Relaxed structures from a DFT study of randomly placed Li atoms on Al sites in Al3Li (Pm-3m); 5.8 per 100 lattice sites, or 8% of the Al sites

They can include metastable forms, forms that only their symmetry keeps from distorting, and reference structures, such as a clean host or a free molecule. Many lattices were held, and may come from another functional. Learned potentials proposed many of the starting structures, and made any amorphous part.

A periodic cell (144 Al and 64 Li atoms), relaxed in PBEsol with the lattice free:
208
Lattice="0.004 -12.0321 -8.0192 -0.0006 -8.0196 12.0259 -15.9988 0.0034 0.0031" pbc="T T T"
Li -12.003 -12.037 -7.998
Li -3.984 -12.034 -8.004
Li -0.002 -12.03 -7.999
Al -9.981 -12.068 -5.994
Al -6.008 -12.059 -6.007
Al -13.988 -12.009 -5.959
Al -2.009 -12.044 -5.974
Al -11.984 -10.06 -5.978
Al -8.004 -10.085 -6.004
Al -4.013 -10.057 -6.001
Al -15.987 -10.03 -5.977
Al -5.989 -14.077 -4.019
Al -14.002 -14.044 -4.007
Al -9.986 -14.036 -3.991
Al -2.003 -14.045 -3.965
Li -11.995 -12.05 -3.983
Li -7.994 -12.052 -4
Li -4 -12.05 -3.977
Li 0.001 -12.046 -3.967
Al -5.991 -10.076 -4.001
Al -13.997 -10.046 -3.962
Al -10.01 -10.048 -4.011
Al -1.994 -10.04 -4.021
Li -11.984 -8.013 -4
Li -8.007 -8.045 -4.024
Li -4.006 -8.046 -4.022
Li -0.01 -8.008 -4.012
Al -6.006 -8.051 -2.057
Li -9.977 -16.041 -1.997
Al -6.032 -16.042 -1.965
Al -15.99 -14.081 -1.986
Al -3.997 -14.051 -1.982
Al -11.985 -14.045 -2.002
Al -8.01 -14.017 -1.998
Al -13.989 -12.071 -1.983
Al -6.004 -12.055 -2.006
Al -10.008 -11.994 -2.008
Al -1.993 -12.029 -1.987
Al -15.993 -10.011 -1.994
Al -12.001 -10.031 -1.983
Al -7.995 -10.035 -1.986
Al -3.986 -10.034 -1.997
Li -13.976 -7.994 -2.008
Al -10.014 -8.006 -2.036
Al -2 -7.994 -2.014
Al -12.001 -5.972 -2.009
Al -7.991 -6.028 -2.032
Al -4.026 -6.039 -2.038
Li -0.007 -5.956 -2.003
Al -13.979 -3.972 -1.976
Al -9.97 -4.006 -2.01
Li -5.999 -3.993 -2.026
Al -2.054 -3.99 -2.039
Al -6.008 -6.047 -0.058
Li -15.993 -16.066 -0.011
Li -11.97 -16.049 -0.004
Li -8.008 -16.027 0.032
Li -4.006 -16.038 0.033
Al -13.992 -14.063 0.015
Al -9.999 -14.016 -0.008
Al -5.994 -14.043 0.008
Al -2.001 -14.041 0.01
Li 0.004 -12.055 -0.009
Li -12.006 -12.041 -0.001
Li -7.994 -12.017 0.01
Li -3.995 -12.039 -0.005
Al -14.007 -10.04 -0.019
Al -10.019 -10.013 0.001
Al -5.973 -10.026 -0.002
Al -1.991 -10.03 -0.004
Li -12.002 -7.996 -0.016
Li -8.01 -8.038 -0.022
Li -3.988 -8.028 -0.027
Li -0.01 -7.992 0.001
Al -9.98 -6.008 0.002
Al -2.035 -5.988 0.005
Al -13.96 -5.944 0.014
Li -11.974 -3.987 0.018
Li -7.997 -4.007 -0.024
Li -4.012 -4.004 -0.014
Li -0.02 -3.992 0.015
Al -14.023 -1.961 0.037
Al -10.013 -2.006 0.002
Al -5.981 -1.993 0.006
Li -1.999 -1.998 0.005
Li -8.01 -0.02 0.014
Al -5.971 -8.018 1.948
Al -15.976 -18.054 1.968
Al -12.019 -18.056 1.984
Al -8.005 -18.04 2.023
Al -3.978 -18.036 2.012
Al -13.99 -16.054 1.992
Al -10.005 -16.037 2.012
Al -1.994 -16.047 2.011
Al -15.989 -14.039 2.007
Al -11.995 -14.022 2.002
Al -7.996 -13.995 2.005
Al -4.004 -14.023 2.011
Al -14.011 -12.029 1.979
Al -10.019 -12.033 2.001
Al -5.971 -12.013 2.011
Al -1.985 -12.031 2.003
Al -12.006 -10.027 1.981
Li -7.999 -10.02 1.999
Al -3.984 -10.03 1.992
Al -0.003 -10.027 1.982
Al -14.005 -8.009 1.951
Al -10.023 -8.022 1.995
Al -1.994 -8.018 1.994
Al -11.995 -6.014 1.997
Al -7.992 -6.049 1.967
Al -4.005 -6.032 1.977
Al -0.004 -6.005 2.003
Al -13.99 -4.005 2.018
Al -9.996 -4.021 2.024
Al -6.001 -4.043 1.95
Al -2.013 -3.996 2.037
Al -12.005 -2.013 2.026
Al -7.997 -2.031 2.011
Al -3.987 -2.01 2.035
Al -5.995 -16.029 2.055
Al -0.014 -2.008 2.051
Li -13.997 -18.059 4.022
Al -10.028 -18.079 4.012
Al -5.998 -18.062 4.032
Al -1.967 -18.072 4.018
Li -15.987 -16.047 4.033
Li -11.999 -16.046 4.019
Li -8.01 -16.033 4.019
Li -3.996 -16.043 4.027
Al -13.994 -14.052 4.015
Al -10.001 -14.008 4.005
Al -5.993 -14.001 4.017
Al -2.002 -14.041 4.008
Li -15.987 -12.043 4.003
Li -12.017 -12.028 3.991
Li -7.992 -11.991 4
Li -3.992 -12.016 4.015
Al -14.006 -10.022 3.965
Al -10.026 -10.018 4.001
Al -5.972 -9.987 4.011
Al -1.983 -10.022 3.998
Li -11.996 -8.022 3.974
Li -7.983 -8.03 3.994
Li -4.006 -8.011 4.004
Li -0.001 -7.998 3.981
Al -13.968 -6.025 4.001
Al -9.957 -6.036 4.005
Li -6.005 -6.028 4.001
Al -2.059 -6.004 4.004
Li -15.995 -4.029 4.036
Li -11.98 -4.025 4.012
Li -7.988 -4.031 4.007
Li -4.031 -4.027 4.028
Li -9.972 -16.041 6.009
Li -6.034 -16.04 6.019
Al -2.024 -16.047 6.016
Al -11.983 -14.009 6.012
Al -7.998 -13.992 6.008
Al -4.003 -14.019 6.022
Al -0.005 -14.027 6.031
Al -13.982 -12.026 5.972
Al -9.982 -12.021 6.005
Al -6.009 -12.01 6.037
Al -2.016 -12.032 5.99
Al -15.983 -9.995 5.967
Al -12.012 -10.01 5.972
Al -7.998 -10.004 5.987
Al -3.988 -9.993 5.988
Al -13.963 -8.012 5.962
Al -9.987 -8.035 6.015
Al -2.021 -8.008 5.996
Al -11.951 -6.043 6
Li -0.004 -6.021 5.994
Al -13.942 -4.037 6.009
Al -2.026 -4.025 6.036
Al -13.971 -16.042 6.067
Al -6.012 -8.01 6.053
Al -7.991 -6.042 6.055
Al -4.036 -6.012 6.058
Al -13.959 -13.954 7.978
Al -9.993 -13.998 8.001
Al -6.007 -14.026 8.006
Al -2.018 -14.013 8.017
Li -15.992 -12.006 7.993
Li -11.986 -11.985 8.01
Li -7.991 -11.986 8.021
Li -4.019 -11.999 7.991
Li -13.997 -10.011 8.01
Al -10.024 -10.02 8.013
Al -5.989 -9.972 8.02
Al -1.975 -10.017 7.984
Li -15.986 -8.02 7.99
Li -11.987 -8.04 8.014
Li -8.004 -8.02 8.047
Li -4.007 -8.005 8.027
Al -13.963 -6.049 7.986
Al -9.992 -6.039 8.028
Al -2.019 -6.027 8.027
Al -6.01 -5.998 8.064
Al -7.991 -9.989 10.029
Al -3.997 -9.989 9.998
Al -0.005 -10.031 10.013
Al -13.998 -8.029 10.026
Al -9.993 -8.01 10.029
Al -6 -7.985 10.049
Al -2.011 -8.038 10.009
Al -12.001 -10.015 10.051

A periodic cell (144 Al and 64 Li atoms), relaxed in PBEsol with the lattice free:
208
Lattice="-12.0067 -8.0295 -3.9903 -8.0113 4.012 11.9972 -4.002 12.0544 -8.0019" pbc="T T T"
Al -14.033 4.021 -9.985
Al -12.006 5.996 -9.987
Al -14.011 -1.982 -7.994
Al -14.019 2.014 -8.003
Li -16.016 4.023 -7.989
Li -11.996 4.008 -8
Al -14.004 6 -7.987
Al -9.995 6.031 -7.992
Li -11.99 8.021 -8.003
Li -7.989 8.034 -7.987
Al -6.009 10.05 -7.994
Li -13.979 8.01 -6.054
Al -11.988 -2.033 -5.967
Al -13.974 -0.009 -5.999
Li -9.99 0.003 -5.994
Al -15.973 2.003 -6
Al -11.983 2.022 -6.016
Al -17.982 4.026 -5.997
Al -13.988 3.996 -5.992
Al -10.003 4.061 -5.993
Al -16.004 6.027 -6.012
Al -12.007 6.014 -6.002
Al -8.004 6.051 -5.99
Al -6.006 8.034 -5.997
Al -10.024 8.053 -6.009
Al -8.014 10.053 -5.971
Al -4.036 10.065 -5.989
Al -6.018 12.063 -6.003
Li -12.005 -4.027 -3.975
Al -14.03 -2.007 -3.988
Al -9.978 -2.039 -3.985
Li -16.011 0.003 -4.003
Li -11.985 -0.003 -3.992
Li -8.001 0.003 -4.01
Al -17.989 2.015 -4
Al -14.001 2.002 -4
Al -9.979 2.05 -4.018
Li -6.006 2.054 -3.996
Li -16.001 4.016 -4.002
Li -12.002 4.016 -3.99
Li -7.997 4.04 -3.999
Li -4 4.039 -4.003
Al -18.03 6.032 -3.987
Al -14.004 6.027 -4.026
Al -10.002 6.038 -3.995
Al -6 6.02 -4.006
Li -16.059 7.97 -3.963
Li -12.005 8.027 -4.003
Li -4.007 8.044 -3.993
Li -8.014 8.055 -3.995
Al -10.054 10.046 -3.995
Al -6.001 10.052 -3.992
Li -8.021 12.054 -3.991
Al -12.006 -6.016 -1.997
Al -14.042 -4.009 -2.006
Al -9.962 -4.023 -1.989
Al -16.042 -2.003 -1.993
Li -12.009 -2.001 -1.963
Al -7.958 -2.033 -1.991
Al -14.037 0.003 -2.014
Al -9.948 0.007 -2.024
Li -5.995 0.009 -1.978
Al -16.014 2.005 -2.014
Al -12 1.989 -2
Al -8.025 2.06 -1.963
Al -3.988 2.051 -1.962
Al -18.015 4.013 -1.994
Al -14.015 4.022 -2.013
Al -10.007 4.02 -2.005
Al -6.001 4.032 -1.981
Al -1.996 4.024 -2.021
Al -20.024 6.019 -1.968
Al -16.023 5.999 -1.981
Al -11.995 6.02 -1.999
Al -8.013 6.068 -1.999
Al -4.001 6.05 -1.993
Al -18.028 8.026 -1.969
Al -14.015 8.009 -2.012
Al -10.028 8.043 -1.989
Al -5.985 8.053 -2.001
Al -16.047 9.996 -1.982
Li -8.014 10.055 -1.998
Al -10.062 12.049 -1.991
Al -8.014 14.032 -2.001
Al -12.02 9.994 -1.95
Al -14.02 -6.026 -0.001
Li -16.05 -4.02 0.012
Li -12.014 -4.022 -0.037
Al -14.069 -1.998 -0.024
Al -9.943 -1.964 -0.02
Al -5.979 -2.023 -0.005
Li -16.061 0.01 -0.005
Li -12.002 0.018 -0.028
Li -7.967 0.03 -0.021
Li -4.002 0.002 0.004
Li -0.021 0.004 0
Al -18.015 2.009 0.002
Al -14.024 2.012 -0.003
Al -10.005 2.028 0.002
Al -6.002 2.04 0.006
Al -2.004 2.012 -0.007
Li -20.005 4.033 0.016
Li -16.004 4.003 -0.002
Li -12.001 4.009 -0.012
Li -8.027 4.042 0.02
Li -4.012 4.042 0.004
Al -22.042 6.033 0.016
Al -17.994 6.024 0.014
Al -13.993 6.018 -0.022
Al -10.011 6.032 -0.002
Al -6.02 6.036 -0.007
Li -20.014 8.019 0.034
Li -16.007 8.009 0.011
Li -12.015 8.015 0.016
Li -8.014 8.051 -0.004
Al -18.001 10.021 0.016
Al -14.046 10.019 -0.016
Al -10.032 10.042 0.001
Li -12.026 12.046 0.018
Li -8.014 12.05 -0.008
Al -10.011 14.064 0.005
Li -12.046 -1.951 1.883
Al -14.03 -4.041 1.966
Al -16.009 -2.012 1.981
Al -7.989 -1.979 1.961
Al -18.052 0.014 2.012
Al -14.066 0.032 1.957
Al -9.972 0.031 1.994
Al -6.007 0 1.975
Al -16.018 2.011 2
Al -12.017 1.997 1.991
Al -8.011 2.03 2.005
Al -3.998 2.021 2.011
Al -20.026 2.057 2.007
Al -17.984 4.012 2.033
Al -14.004 4.01 1.987
Al -10.018 4.016 2.021
Al -6.016 4.026 2.002
Al -22.045 4.064 2.009
Li -20.007 6.026 2.013
Al -15.976 6.022 1.991
Al -12.01 6.019 1.987
Al -8.018 6.031 2
Al -17.978 7.995 2.022
Al -13.997 8.044 1.985
Al -10.014 8.037 2.031
Al -6.024 8.029 1.999
Al -16.013 10.019 2.023
Al -12.011 10.045 1.996
Al -8.01 10.05 1.972
Al -17.996 12.024 2.01
Al -10.017 12.042 2.008
Al -14.02 12.058 1.975
Al -12.01 14.062 2.012
Li -16.013 -4.024 3.999
Al -17.997 -2.029 4.007
Li -14.01 -2.013 3.998
Li -10.007 -1.993 4.013
Li -20.024 -0.007 4.006
Li -16.009 -0.018 4.007
Li -12.056 0.04 4.01
Li -7.992 0.01 4
Al -18.009 1.974 4.023
Al -14.03 2.005 4.011
Al -10.012 1.991 4.019
Al -6.012 2.014 3.997
Li -20.002 4.022 4.014
Li -15.994 4.007 4.009
Li -12.018 4.003 3.994
Li -8.02 4.015 4.006
Al -17.971 6.04 4.015
Al -13.995 6.02 3.98
Al -10.026 6.019 4.01
Al -6.029 6.024 4.013
Li -15.991 8.041 4.003
Li -12.008 8.048 3.999
Li -8.017 8.045 4.007
Al -14.015 10.042 4.011
Al -10.012 10.075 4.004
Li -12.037 12.061 3.992
Al -18.018 -4.028 6.01
Al -20.023 -2.022 6.014
Al -15.997 -2.035 6.028
Al -18.01 -0.04 6.007
Al -14.016 0.021 6.045
Li -10.013 -0.004 6.037
Al -16.035 1.974 6.012
Al -12.006 2.017 6.001
Al -8.009 2.014 6.009
Al -14.011 4.023 6.007
Al -10.015 4.016 5.996
Al -6.037 4.008 6.002
Al -12.023 6.016 5.974
Al -8.019 6.015 6.002
Al -16.012 6.055 5.97
Al -13.998 8.028 5.978
Li -10.008 8.048 5.995
Al -11.992 10.081 5.997
Al -18.007 -2.032 8.002
Li -15.994 -0.036 8.023
Li -12.013 -0.023 8.007
Al -13.999 2.001 8.01
Al -10.008 2.017 7.994
Li -12.006 4.019 8
Li -8.013 4.011 8.009
Al -10.029 6.018 7.995
Al -12.011 1.988 10.002
Al -10.034 4.006 9.989

A periodic cell (144 Al and 64 Li atoms), relaxed in PBEsol with the lattice free:
208
Lattice="-3.9933 12.0303 -0.0055 0.0016 0.0078 -16.0267 -15.9963 -4.0176 0.0036" pbc="T T T"
Li -3.99 -0.01 -16.012
Al -10.001 2.009 -16.019
Al -1.992 1.967 -15.992
Li -3.998 3.995 -16.015
Al -18.017 6.051 -16.024
Al -13.985 6.052 -16.022
Al -9.972 10.031 -16.025
Li -3.995 12.035 -16.025
Al -11.99 -2.003 -14.082
Al -8.008 -2.001 -14.051
Al -13.996 0.002 -14.074
Al -9.991 -0.005 -14.057
Al -12 2.007 -14.055
Al -17.983 4.009 -14.05
Al -13.999 4.005 -14.077
Al -17.989 8.026 -14.054
Al -13.978 8.031 -14.065
Al -15.976 -2.012 -14.002
Al -5.997 0.007 -14.025
Al -2.005 -0.012 -13.993
Al -15.984 2.002 -14.048
Al -8 2.009 -14.032
Al -3.987 2.006 -14
Al -9.998 4.017 -14.033
Al -5.992 4.01 -14.026
Al -2.003 4.016 -14.029
Al -15.997 6.021 -14.029
Al -11.986 6.022 -14.033
Al -7.996 6.018 -14.027
Al -3.994 6.016 -14.024
Al -9.992 8.02 -14.029
Al -5.989 8.031 -14.003
Al -7.981 10.022 -14.006
Al -4 10.029 -13.999
Li -13.918 -1.968 -12.01
Li -10.031 -2.009 -12.023
Li -15.98 0.015 -12.017
Li -11.994 -0.002 -12.017
Li -8.004 -0.011 -12.023
Li -4.021 -0.003 -12.007
Al -17.962 2.004 -12.023
Li -13.991 1.973 -12.015
Al -10.027 1.989 -12.021
Al -6.008 2.005 -12.026
Al -1.988 1.997 -12.01
Li -15.975 4.008 -12.014
Li -12.011 4.005 -12.018
Li -8.002 4.011 -12.017
Li -4.005 4.02 -12.023
Al -17.983 6.037 -12.027
Al -13.99 6.023 -12.024
Al -10.004 6.011 -12.019
Al -5.994 6.027 -12.024
Li -19.968 8.014 -12.005
Li -15.986 8.029 -12.023
Li -11.999 8.029 -12.025
Li -8 8.02 -12.001
Li -3.982 8.017 -12.003
Al -10.008 10.029 -12.029
Al -5.991 10.02 -11.999
Li -15.98 -2.006 -9.989
Al -11.97 -2.012 -9.96
Al -8.013 -1.996 -9.997
Al -9.99 -0.001 -9.986
Al -6.012 -0.001 -9.997
Al -2.007 0.012 -10.021
Al -15.994 1.988 -9.983
Al -11.992 2.01 -9.979
Al -8.007 2.004 -10.014
Al -4.024 2.001 -10.033
Al -17.99 4.016 -10.013
Al -13.997 3.995 -9.982
Al -10.005 4.017 -10.017
Al -6.001 4.01 -9.998
Al -2.014 4.008 -10.02
Al -15.984 6.013 -10.003
Al -11.994 6.016 -10.01
Al -7.997 6.016 -10.008
Al -3.988 6.013 -10.017
Al -17.947 7.994 -9.961
Al -13.971 8.019 -9.986
Al -10.004 8.024 -9.999
Al -5.989 8.018 -10.011
Al -7.993 10.038 -10.011
Al -3.986 10.047 -10.006
Al -13.948 0.035 -9.905
Al -2.024 1.998 -8.059
Al -13.964 -2.025 -8.012
Al -9.992 -2.005 -7.992
Li -15.998 -0.006 -8.005
Li -7.998 0.013 -7.99
Li -4.015 -0.007 -8.024
Al -17.979 1.998 -8.013
Al -13.988 2.045 -7.968
Al -10.006 1.994 -8.022
Al -5.996 2.004 -8.001
Li -15.995 4.017 -7.996
Li -12.008 4.012 -7.996
Li -8.007 4.001 -8.03
Li -4.005 4.021 -8.023
Al -17.985 5.997 -8.005
Al -13.994 6.023 -8.02
Al -10.031 5.985 -8.021
Al -5.965 6.048 -8.031
Li -15.968 8.006 -7.978
Li -11.994 8.021 -7.993
Li -7.996 8.027 -8.038
Li -3.973 8.031 -8.019
Al -10.002 10.032 -8.02
Al -5.995 10.044 -8.018
Li -3.989 12.022 -8.027
Li -11.973 -0.001 -7.95
Al -15.993 -2.035 -6.07
Al -2.023 0.012 -6.051
Al -3.984 1.989 -6.06
Al -12.019 -2.033 -5.993
Al -7.988 -1.983 -5.995
Li -14.001 -0.004 -6.015
Al -9.993 0.003 -5.999
Al -5.995 0.001 -6.011
Al -15.981 2.019 -6.004
Al -11.989 2.033 -5.995
Al -7.978 2.027 -6.007
Al -17.979 3.983 -5.984
Al -14 4.043 -5.967
Al -9.987 4.013 -6.004
Li -5.959 4.015 -6.013
Al -2.001 4.018 -6.043
Al -15.994 6.012 -6.004
Al -11.984 6.012 -6.006
Li -7.996 6.011 -6.015
Al -4.012 6.036 -6.019
Al -17.988 7.985 -6.007
Al -13.984 8.036 -5.993
Li -10.02 8.018 -6.015
Al -6.015 8.013 -6.028
Al -8.01 10.002 -6.03
Al -4.002 10.014 -6.036
Al -14.025 -2.027 -4.035
Al -10.002 -1.987 -4.001
Li -16.002 -0.04 -4.033
Li -12.01 -0.006 -4.031
Li -7.99 0.014 -4.009
Li -3.987 0.005 -4.027
Li -0.018 0.005 -4.038
Al -14.001 2.003 -4.021
Al -9.998 1.998 -4
Al -5.966 1.994 -4.007
Li -2.003 1.986 -4.014
Li -15.998 4.018 -3.989
Li -12.018 4.014 -3.987
Li -7.99 4.002 -3.982
Li -3.986 3.99 -4.009
Al -18.011 6.02 -4.004
Al -10.027 5.983 -3.998
Al -1.993 5.962 -4.004
Al -13.997 6.055 -3.993
Al -5.963 6.051 -3.996
Li -15.998 8.031 -4.014
Li -11.987 8.037 -4.006
Li -7.989 8.021 -3.998
Li -3.975 8.028 -4.014
Al -9.977 10.035 -4.011
Al -5.992 10.059 -4.038
Al -14.014 -0.014 -2.055
Al -16.014 -2.037 -1.998
Al -12.002 -1.99 -2.028
Al -7.987 -1.986 -2.014
Al -10.014 0.016 -2.013
Al -5.995 -0.007 -2.021
Al -1.987 -0.013 -1.996
Al -15.992 1.96 -2.01
Al -12.009 1.99 -2.015
Al -7.991 2 -1.995
Al -3.985 1.981 -1.977
Li -17.966 4.003 -1.998
Li -14.037 4.013 -2.002
Al -10.023 4.014 -1.999
Al -5.98 4.011 -2.017
Al -1.984 3.977 -1.978
Al -12.013 6.037 -2.005
Al -7.992 6.01 -2.019
Al -3.984 5.995 -2.004
Al -16.003 6.065 -2.006
Al -17.984 8.025 -2.027
Al -14.001 8.04 -2.019
Al -9.995 8.018 -2.023
Al -5.96 8.024 -2.026
Al -7.973 10.026 -2.02
Al -3.992 10.047 -2.027
Al -14.001 -2.003 -0.017
Al -10.007 -1.991 -0.021
Li -15.996 -0.046 -0.005
Li -12.003 -0.007 -0.04
Li -7.985 -0.001 -0.013
Al -14.002 1.96 -0.02
Al -5.98 1.999 -0.011
Li -16.004 4.015 -0.02
Li -12.008 4.013 -0.017
Li -7.997 4.009 -0.013
Al -9.991 6.016 -0.007
Al -5.992 6.028 -0.003
Al -1.994 5.978 -0.007
Li -16.001 8.037 -0.025
Li -11.983 8.036 -0.021
Li -7.984 8.02 -0.016
Li -3.984 8.012 -0.01
Li -5.988 10.013 -0.008
